Relaxed structures from a DFT study of Sb on Rh's site in Rh (Fm-3m)

They can include metastable forms and reference structures, such as a clean host or a free molecule. Learned potentials proposed many of the starting structures, and made any amorphous part.

A periodic cell (Rh215Sb), relaxed in r2SCAN:
216
Lattice="0 11.4064 11.4064 11.4064 0 11.4064 11.4064 11.4064 0" pbc="T T T"
Sb 0 0 0
Rh 1.929 1.929 0
Rh 3.819 3.819 0
Rh 5.703 5.703 0
Rh 7.587 7.587 0
Rh 9.477 9.477 0
Rh 1.929 0 1.929
Rh 0 1.929 1.929
Rh 3.808 1.906 1.906
Rh 1.906 3.808 1.906
Rh 5.706 3.803 1.903
Rh 3.803 5.706 1.903
Rh 7.604 5.7 1.903
Rh 5.7 7.604 1.903
Rh 9.501 7.599 1.906
Rh 7.599 9.501 1.906
Rh 11.406 9.477 1.929
Rh 9.477 11.406 1.929
Rh 3.819 0 3.819
Rh 1.906 1.906 3.808
Rh 5.706 1.903 3.803
Rh 0 3.819 3.819
Rh 3.802 3.802 3.802
Rh 7.604 3.802 3.802
Rh 1.903 5.706 3.803
Rh 5.703 5.703 3.803
Rh 9.503 5.7 3.803
Rh 3.802 7.604 3.802
Rh 7.604 7.604 3.802
Rh 11.406 7.587 3.819
Rh 5.7 9.503 3.803
Rh 9.501 9.501 3.808
Rh 7.587 11.406 3.819
Rh 11.406 11.406 3.806
Rh 5.703 0 5.703
Rh 3.803 1.903 5.706
Rh 7.604 1.903 5.7
Rh 1.903 3.803 5.706
Rh 5.703 3.803 5.703
Rh 9.503 3.803 5.7
Rh 0 5.703 5.703
Rh 3.803 5.703 5.703
Rh 7.603 5.703 5.703
Rh 11.406 5.703 5.703
Rh 1.903 7.604 5.7
Rh 5.703 7.603 5.703
Rh 9.503 7.604 5.706
Rh 13.31 7.604 5.706
Rh 3.803 9.503 5.7
Rh 7.604 9.503 5.706
Rh 11.406 9.505 5.703
Rh 15.209 9.503 5.706
Rh 5.703 11.406 5.703
Rh 9.505 11.406 5.703
Rh 13.308 11.406 5.703
Rh 7.604 13.31 5.706
Rh 11.406 13.308 5.703
Rh 9.503 15.209 5.706
Rh 7.587 0 7.587
Rh 5.7 1.903 7.604
Rh 9.501 1.906 7.599
Rh 3.802 3.802 7.604
Rh 7.604 3.802 7.604
Rh 11.406 3.819 7.587
Rh 1.903 5.7 7.604
Rh 5.703 5.703 7.603
Rh 9.503 5.706 7.604
Rh 13.31 5.706 7.604
Rh 0 7.587 7.587
Rh 3.802 7.604 7.604
Rh 7.604 7.604 7.604
Rh 11.406 7.606 7.606
Rh 15.209 7.604 7.604
Rh 1.906 9.501 7.599
Rh 5.706 9.503 7.604
Rh 9.506 9.506 7.605
Rh 13.307 9.506 7.605
Rh 17.107 9.503 7.604
Rh 3.819 11.406 7.587
Rh 7.606 11.406 7.606
Rh 11.406 11.406 7.606
Rh 15.207 11.406 7.606
Rh 5.706 13.31 7.604
Rh 9.506 13.307 7.605
Rh 13.307 13.307 7.605
Rh 7.604 15.209 7.604
Rh 11.406 15.207 7.606
Rh 9.503 17.107 7.604
Rh 9.477 0 9.477
Rh 7.599 1.906 9.501
Rh 11.406 1.929 9.477
Rh 5.7 3.803 9.503
Rh 9.501 3.808 9.501
Rh 3.803 5.7 9.503
Rh 7.604 5.706 9.503
Rh 11.406 5.703 9.505
Rh 15.209 5.706 9.503
Rh 1.906 7.599 9.501
Rh 5.706 7.604 9.503
Rh 9.506 7.605 9.506
Rh 13.307 7.605 9.506
Rh 17.107 7.604 9.503
Rh 0 9.477 9.477
Rh 3.808 9.501 9.501
Rh 7.605 9.506 9.506
Rh 11.406 9.506 9.506
Rh 15.208 9.506 9.506
Rh 1.929 11.406 9.477
Rh 5.703 11.406 9.505
Rh 9.506 11.406 9.506
Rh 13.307 11.406 9.506
Rh 17.11 11.406 9.505
Rh 7.605 13.307 9.506
Rh 11.406 13.307 9.506
Rh 15.208 13.307 9.506
Rh 5.706 15.209 9.503
Rh 9.506 15.208 9.506
Rh 13.307 15.208 9.506
Rh 7.604 17.107 9.503
Rh 11.406 17.11 9.505
Rh 9.477 1.929 11.406
Rh 7.587 3.819 11.406
Rh 11.406 3.806 11.406
Rh 5.703 5.703 11.406
Rh 9.505 5.703 11.406
Rh 13.308 5.703 11.406
Rh 3.819 7.587 11.406
Rh 7.606 7.606 11.406
Rh 11.406 7.606 11.406
Rh 15.207 7.606 11.406
Rh 1.929 9.477 11.406
Rh 5.703 9.505 11.406
Rh 9.506 9.506 11.406
Rh 13.307 9.506 11.406
Rh 17.11 9.505 11.406
Rh 3.806 11.406 11.406
Rh 7.606 11.406 11.406
Rh 11.406 11.406 11.406
Rh 15.207 11.406 11.406
Rh 19.007 11.406 11.406
Rh 5.703 13.308 11.406
Rh 9.506 13.307 11.406
Rh 13.307 13.307 11.406
Rh 17.11 13.308 11.406
Rh 7.606 15.207 11.406
Rh 11.406 15.207 11.406
Rh 15.207 15.207 11.406
Rh 9.505 17.11 11.406
Rh 13.308 17.11 11.406
Rh 11.406 19.007 11.406
Rh 7.604 5.706 13.31
Rh 11.406 5.703 13.308
Rh 5.706 7.604 13.31
Rh 9.506 7.605 13.307
Rh 13.307 7.605 13.307
Rh 7.605 9.506 13.307
Rh 11.406 9.506 13.307
Rh 15.208 9.506 13.307
Rh 5.703 11.406 13.308
Rh 9.506 11.406 13.307
Rh 13.307 11.406 13.307
Rh 17.11 11.406 13.308
Rh 7.605 13.307 13.307
Rh 11.406 13.307 13.307
Rh 15.208 13.307 13.307
Rh 19.005 13.312 13.312
Rh 9.506 15.208 13.307
Rh 13.307 15.208 13.307
Rh 17.107 15.209 13.31
Rh 20.907 15.214 13.312
Rh 11.406 17.11 13.308
Rh 15.209 17.107 13.31
Rh 13.312 19.005 13.312
Rh 15.214 20.907 13.312
Rh 9.503 5.706 15.209
Rh 7.604 7.604 15.209
Rh 11.406 7.606 15.207
Rh 5.706 9.503 15.209
Rh 9.506 9.506 15.208
Rh 13.307 9.506 15.208
Rh 7.606 11.406 15.207
Rh 11.406 11.406 15.207
Rh 15.207 11.406 15.207
Rh 9.506 13.307 15.208
Rh 13.307 13.307 15.208
Rh 17.107 13.31 15.209
Rh 20.907 13.312 15.214
Rh 11.406 15.207 15.207
Rh 15.209 15.209 15.209
Rh 19.01 15.209 15.209
Rh 13.31 17.107 15.209
Rh 17.11 17.11 15.21
Rh 15.209 19.01 15.209
Rh 13.312 20.907 15.214
Rh 9.503 7.604 17.107
Rh 7.604 9.503 17.107
Rh 11.406 9.505 17.11
Rh 9.505 11.406 17.11
Rh 13.308 11.406 17.11
Rh 11.406 13.308 17.11
Rh 15.209 13.31 17.107
Rh 13.31 15.209 17.107
Rh 17.11 15.21 17.11
Rh 15.21 17.11 17.11
Rh 19.01 17.11 17.11
Rh 17.11 19.01 17.11
Rh 11.406 11.406 19.007
Rh 13.312 13.312 19.005
Rh 15.209 15.209 19.01
Rh 17.11 17.11 19.01
Rh 19.01 19.01 19.01
Rh 20.907 20.907 19.005
Rh 15.214 13.312 20.907
Rh 13.312 15.214 20.907
Rh 20.907 19.005 20.907
Rh 19.005 20.907 20.907
